Relaxed structures from a DFT study of Ti(CH3NCH2) adsorbed on Al-terminated γ-TiAl(110)

They can include metastable forms and reference structures, such as a clean host or a free molecule. Learned potentials proposed many of the starting structures, and made any amorphous part.

A slab (Al48C2H5NTi37), relaxed in rev-vdW-DF2 with the first 48 atoms held:
93
Lattice="12.1905 0 0 -4.0635 11.2331 0 0 0 27.5" pbc="T T F"
Al 0 1.404 6
Al 4.064 1.404 6
Al 8.127 1.404 6
Al 0 4.212 6
Al 4.064 4.212 6
Al 8.127 4.212 6
Al 0 7.021 6
Al 4.064 7.021 6
Al 8.127 7.021 6
Al 0 9.829 6
Al 4.064 9.829 6
Al 8.127 9.829 6
Ti 2.032 0 7.404
Ti 6.095 0 7.404
Ti 10.159 0 7.404
Ti 2.032 2.808 7.404
Ti 6.095 2.808 7.404
Ti 10.159 2.808 7.404
Ti -2.032 5.617 7.404
Ti 2.032 5.617 7.404
Ti 6.095 5.617 7.404
Ti -2.032 8.425 7.404
Ti 2.032 8.425 7.404
Ti 6.095 8.425 7.404
Al 0 1.404 8.808
Al 4.064 1.404 8.808
Al 8.127 1.404 8.808
Al 0 4.212 8.808
Al 4.064 4.212 8.808
Al 8.127 4.212 8.808
Al 0 7.021 8.808
Al 4.064 7.021 8.808
Al 8.127 7.021 8.808
Al 0 9.829 8.808
Al 4.064 9.829 8.808
Al 8.127 9.829 8.808
Ti 2.032 0 10.212
Ti 6.095 0 10.212
Ti 10.159 0 10.212
Ti 2.032 2.808 10.212
Ti 6.095 2.808 10.212
Ti 10.159 2.808 10.212
Ti -2.032 5.617 10.212
Ti 2.032 5.617 10.212
Ti 6.095 5.617 10.212
Ti -2.032 8.425 10.212
Ti 2.032 8.425 10.212
Ti 6.095 8.425 10.212
Al 0.007 1.412 11.644
Al 4.055 1.38 11.642
Al 8.132 1.421 11.624
Al 0.004 4.232 11.642
Al 4.058 4.197 11.628
Al 8.132 4.215 11.636
Al 4.077 7.005 11.61
Al 8.1 6.988 11.606
Al 4.081 9.844 11.606
Al 8.1 9.866 11.603
Al 0.011 7.032 11.656
Al 0.011 9.821 11.659
Ti 10.143 0.034 13.027
Ti 6.078 2.794 13.038
Ti 10.173 2.846 13.043
Ti 2.062 5.637 13.043
Ti 6.081 5.594 13.034
Ti -2.19 8.43 12.977
Ti 2.175 8.427 13.025
Ti 6.081 8.425 12.972
Ti 2.081 11.22 13.029
Ti 2.043 2.795 13.053
Ti -2.043 5.665 13.113
Ti -2.042 11.185 13.126
Al 8.115 4.191 14.347
Al -0.012 1.428 14.364
Al 4.08 1.379 14.364
Al 8.137 1.42 14.353
Al 0.023 4.236 14.368
Al 4.069 4.203 14.364
Al 4.117 7.016 14.37
Al 0.071 7.073 14.384
Al 0.107 9.807 14.383
Al 4.122 9.841 14.366
Al 7.986 6.95 14.501
Al 8.014 9.902 14.456
Ti -2.14 8.492 15.422
N 8.431 7.558 16.306
C 8.145 8.975 16.452
H 7.068 9.214 16.532
H 8.845 5.728 17.257
H 8.66 9.438 17.325
C 8.439 6.72 17.506
H 7.416 6.592 17.902
H 9.06 7.162 18.305

A slab (Al48C2H5NTi37), relaxed in rev-vdW-DF2 with the first 48 atoms held:
93
Lattice="12.1905 0 0 -4.0635 11.2331 0 0 0 27.5" pbc="T T F"
Al 0 1.404 6
Al 4.064 1.404 6
Al 8.127 1.404 6
Al 0 4.212 6
Al 4.064 4.212 6
Al 8.127 4.212 6
Al 0 7.021 6
Al 4.064 7.021 6
Al 8.127 7.021 6
Al 0 9.829 6
Al 4.064 9.829 6
Al 8.127 9.829 6
Ti 2.032 0 7.404
Ti 6.095 0 7.404
Ti 10.159 0 7.404
Ti 2.032 2.808 7.404
Ti 6.095 2.808 7.404
Ti 10.159 2.808 7.404
Ti -2.032 5.617 7.404
Ti 2.032 5.617 7.404
Ti 6.095 5.617 7.404
Ti -2.032 8.425 7.404
Ti 2.032 8.425 7.404
Ti 6.095 8.425 7.404
Al 0 1.404 8.808
Al 4.064 1.404 8.808
Al 8.127 1.404 8.808
Al 0 4.212 8.808
Al 4.064 4.212 8.808
Al 8.127 4.212 8.808
Al 0 7.021 8.808
Al 4.064 7.021 8.808
Al 8.127 7.021 8.808
Al 0 9.829 8.808
Al 4.064 9.829 8.808
Al 8.127 9.829 8.808
Ti 2.032 0 10.212
Ti 6.095 0 10.212
Ti 10.159 0 10.212
Ti 2.032 2.808 10.212
Ti 6.095 2.808 10.212
Ti 10.159 2.808 10.212
Ti -2.032 5.617 10.212
Ti 2.032 5.617 10.212
Ti 6.095 5.617 10.212
Ti -2.032 8.425 10.212
Ti 2.032 8.425 10.212
Ti 6.095 8.425 10.212
Al -0.027 1.438 11.606
Al 8.144 1.421 11.609
Al 0.006 4.222 11.639
Al 4.056 4.184 11.64
Al 8.131 4.224 11.63
Al 0.004 7.04 11.642
Al 4.061 6.999 11.623
Al 8.131 7.024 11.642
Al 4.079 9.815 11.606
Al 8.099 9.793 11.603
Al 4.071 1.393 11.656
Al 0.015 9.836 11.659
Ti 6.239 0 13.026
Ti 10.145 0 12.971
Ti 6.127 2.783 13.045
Ti 10.157 2.837 13.033
Ti 2.048 5.596 13.048
Ti 6.078 5.592 13.041
Ti -2.022 5.652 13.043
Ti 2.084 8.435 13.028
Ti 6.068 8.395 13.028
Ti -2.191 11.227 12.976
Ti 2.008 2.761 13.113
Ti -2.031 8.475 13.126
Al 4.129 1.351 14.381
Al 8.19 1.413 14.37
Al -0.009 4.245 14.355
Al 4.071 4.178 14.369
Al 8.141 4.221 14.356
Al 0.033 7.039 14.36
Al 4.07 7.002 14.363
Al 8.109 7.004 14.357
Al 0.113 9.85 14.387
Al 4.117 9.821 14.367
Al -0.143 1.475 14.503
Al 8.014 9.755 14.453
Ti -2.139 11.163 15.42
N 0.303 0.862 16.306
H 7.069 10.437 16.531
C 8.145 10.679 16.451
H 0.722 2.691 17.257
H -3.529 10.215 17.323
C 0.322 1.696 17.508
H 11.494 1.819 17.916
H 0.955 1.255 18.299

A slab (Al48C2H5NTi37), relaxed in rev-vdW-DF2 with the first 48 atoms held:
93
Lattice="12.1905 0 0 -4.0635 11.2331 0 0 0 27.5" pbc="T T F"
Al 0 1.404 6
Al 4.064 1.404 6
Al 8.127 1.404 6
Al 0 4.212 6
Al 4.064 4.212 6
Al 8.127 4.212 6
Al 0 7.021 6
Al 4.064 7.021 6
Al 8.127 7.021 6
Al 0 9.829 6
Al 4.064 9.829 6
Al 8.127 9.829 6
Ti 2.032 0 7.404
Ti 6.095 0 7.404
Ti 10.159 0 7.404
Ti 2.032 2.808 7.404
Ti 6.095 2.808 7.404
Ti 10.159 2.808 7.404
Ti -2.032 5.617 7.404
Ti 2.032 5.617 7.404
Ti 6.095 5.617 7.404
Ti -2.032 8.425 7.404
Ti 2.032 8.425 7.404
Ti 6.095 8.425 7.404
Al 0 1.404 8.808
Al 4.064 1.404 8.808
Al 8.127 1.404 8.808
Al 0 4.212 8.808
Al 4.064 4.212 8.808
Al 8.127 4.212 8.808
Al 0 7.021 8.808
Al 4.064 7.021 8.808
Al 8.127 7.021 8.808
Al 0 9.829 8.808
Al 4.064 9.829 8.808
Al 8.127 9.829 8.808
Ti 2.032 0 10.212
Ti 6.095 0 10.212
Ti 10.159 0 10.212
Ti 2.032 2.808 10.212
Ti 6.095 2.808 10.212
Ti 10.159 2.808 10.212
Ti -2.032 5.617 10.212
Ti 2.032 5.617 10.212
Ti 6.095 5.617 10.212
Ti -2.032 8.425 10.212
Ti 2.032 8.425 10.212
Ti 6.095 8.425 10.212
Al -0.003 1.402 11.64
Al 4.059 1.42 11.616
Al 8.135 1.396 11.637
Al 4.065 4.214 11.621
Al 8.131 4.21 11.625
Al 0.005 6.99 11.645
Al 4.052 7.02 11.622
Al 8.135 7.032 11.645
Al 0.002 9.817 11.612
Al 8.148 9.838 11.637
Al 4.04 9.852 11.627
Al -0.004 4.222 11.655
Ti 2.081 0.008 13.01
Ti 6.032 0.005 13.005
Ti 6.099 2.811 13.025
Ti 6.094 5.63 12.994
Ti -1.954 8.399 13.034
Ti 2.002 8.394 13.037
Ti 6.047 8.453 12.966
Ti 2.034 2.836 13.052
Ti 10.154 2.806 13.052
Ti 2.121 5.629 13.104
Ti 10.064 5.639 13.105
Ti 6.119 11.206 13.115
Al 4.07 1.415 14.349
Al 8.099 1.392 14.346
Al 3.926 9.87 14.345
Al 0.026 1.421 14.365
Al -0.006 4.238 14.358
Al 4.098 4.193 14.356
Al 8.108 4.198 14.364
Al 0.009 6.988 14.376
Al 0.007 9.822 14.364
Al 8.267 9.851 14.365
Al 8.06 7.076 14.49
Al 4.096 7.023 14.574
Ti 6.101 8.674 15.51
H 6.511 5.755 16.314
N 4.917 7.203 16.358
C 6.275 6.795 16.583
H 3.171 8.022 17.214
C 4.084 7.495 17.531
H 6.639 7.04 17.599
H 3.794 6.559 18.038
H 4.614 8.126 18.268
